Relaxed surfaces of V6O13 (C2/m)

Miller indices refer to the conventional cell with roughly a = 11.9 Å, b = 3.7 Å, c = 10.1 Å, beta = 100.9°. A slab's termination, or an adsorbate's site, needn't be the most stable one. Unless it was free, the lattice is the bulk crystal's, which may come from another functional.

A (001) slab with CO added as an adsorbate (CO27V12, net moment 8 μB), relaxed in RPBE with the first 24 atoms held:
40
Lattice="1.8445 5.9909 0 -7.378 0 0 0 0 22.8564" pbc="T T F"
O -3.689 0 6.02
O 0 0 6.02
O -5.534 2.197 6.069
O -1.845 2.197 6.069
O -3.689 3.793 6.069
O 0 3.793 6.069
V -3.689 1.757 6.505
V 0 1.757 6.505
V -5.534 4.233 6.505
V -1.845 4.233 6.505
O -3.689 1.73 8.152
O 0 1.73 8.152
O -5.534 4.261 8.151
O -1.845 4.261 8.151
O -3.689 0 10.178
O 0 0 10.178
V -3.689 1.759 10.179
V 0 1.759 10.179
O -5.534 2.151 10.179
O -1.845 2.151 10.179
O -3.689 3.84 10.178
O 0 3.84 10.178
V -5.534 4.231 10.178
V -1.845 4.231 10.178
O -3.689 1.73 12.205
O 0 1.73 12.206
O -5.534 4.261 12.205
O -1.844 4.262 12.206
V -3.689 1.758 13.852
V 0 1.757 13.853
V -5.533 4.233 13.852
V -1.844 4.234 13.852
O -3.689 0.001 14.339
O 0.001 0 14.34
O -5.533 2.198 14.288
O -1.844 2.198 14.286
O -3.689 3.793 14.286
O 0 3.793 14.287
C -3.152 5.61 18.097
O -5.381 0.69 18.162

A (001) slab with O added as an adsorbate (O27V12, net moment 6 μB), relaxed in RPBE with the first 24 atoms held:
39
Lattice="1.8445 5.9909 0 -7.378 0 0 0 0 22.8564" pbc="T T F"
O -3.689 0 6.02
O 0 0 6.02
O -5.534 2.197 6.069
O -1.845 2.197 6.069
O -3.689 3.793 6.069
O 0 3.793 6.069
V -3.689 1.757 6.505
V 0 1.757 6.505
V -5.534 4.233 6.505
V -1.845 4.233 6.505
O -3.689 1.73 8.152
O 0 1.73 8.152
O -5.534 4.261 8.151
O -1.845 4.261 8.151
O -3.689 0 10.178
O 0 0 10.178
V -3.689 1.759 10.179
V 0 1.759 10.179
O -5.534 2.151 10.179
O -1.845 2.151 10.179
O -3.689 3.84 10.178
O 0 3.84 10.178
V -5.534 4.231 10.178
V -1.845 4.231 10.178
O 0.005 1.791 11.814
O -3.688 1.725 12.193
O -5.557 4.227 12.165
O -1.813 4.232 12.184
V -5.523 4.245 13.823
V -1.836 4.18 13.826
V -3.695 1.717 13.851
O -3.706 3.852 14.205
O -5.472 2.153 14.319
O -1.887 2.219 14.316
O 0.028 3.781 14.316
O -5.543 5.92 14.294
O -1.82 5.987 14.299
V 0.025 1.795 14.724
O 0.014 1.747 16.303

A (001) slab with O added as an adsorbate (O27V12, net moment 6 μB), relaxed in RPBE with the first 24 atoms held:
39
Lattice="1.8445 5.9909 0 -7.378 0 0 0 0 22.8564" pbc="T T F"
O -3.689 0 6.02
O 0 0 6.02
O -5.534 2.197 6.069
O -1.845 2.197 6.069
O -3.689 3.793 6.069
O 0 3.793 6.069
V -3.689 1.757 6.505
V 0 1.757 6.505
V -5.534 4.233 6.505
V -1.845 4.233 6.505
O -3.689 1.73 8.152
O 0 1.73 8.152
O -5.534 4.261 8.151
O -1.845 4.261 8.151
O -3.689 0 10.178
O 0 0 10.178
V -3.689 1.759 10.179
V 0 1.759 10.179
O -5.534 2.151 10.179
O -1.845 2.151 10.179
O -3.689 3.84 10.178
O 0 3.84 10.178
V -5.534 4.231 10.178
V -1.845 4.231 10.178
O 0.107 1.7 12.145
O -3.7 1.992 12.137
O -1.894 4.21 12.166
O -5.583 4.069 12.29
O -1.982 0.172 12.627
V -1.144 5.143 13.401
V -0.07 1.382 13.779
V -3.294 1.914 13.759
V -5.638 4.067 13.933
O -3.984 0.384 14.341
O -1.625 2.073 14.383
O -5.22 5.73 14.381
O -6.231 2.245 14.541
O -4.03 3.33 14.495
O -0.031 4.328 14.479

A (001) slab with Cl added as an adsorbate (ClO26V12, net moment 7 μB), relaxed in RPBE with the first 24 atoms held:
39
Lattice="1.8445 5.9909 0 -7.378 0 0 0 0 22.8564" pbc="T T F"
O -3.689 0 6.02
O 0 0 6.02
O -5.534 2.197 6.069
O -1.845 2.197 6.069
O -3.689 3.793 6.069
O 0 3.793 6.069
V -3.689 1.757 6.505
V 0 1.757 6.505
V -5.534 4.233 6.505
V -1.845 4.233 6.505
O -3.689 1.73 8.152
O 0 1.73 8.152
O -5.534 4.261 8.151
O -1.845 4.261 8.151
O -3.689 0 10.178
O 0 0 10.178
V -3.689 1.759 10.179
V 0 1.759 10.179
O -5.534 2.151 10.179
O -1.845 2.151 10.179
O -3.689 3.84 10.178
O 0 3.84 10.178
V -5.534 4.231 10.178
V -1.845 4.231 10.178
O -5.616 4.168 12.116
O -3.633 1.755 12.181
O -1.916 4.317 12.158
O 0.202 1.612 12.577
V -3.551 1.679 13.824
V -5.84 4.012 13.758
V -1.845 4.466 13.819
O -1.802 0.978 14.105
V -0.125 1.137 14.156
O -0.157 4.068 14.248
O -5.2 2.509 14.314
O -4.173 0.044 14.407
O -5.077 5.44 14.429
O -2.814 3.277 14.562
Cl 0.077 1.851 16.287
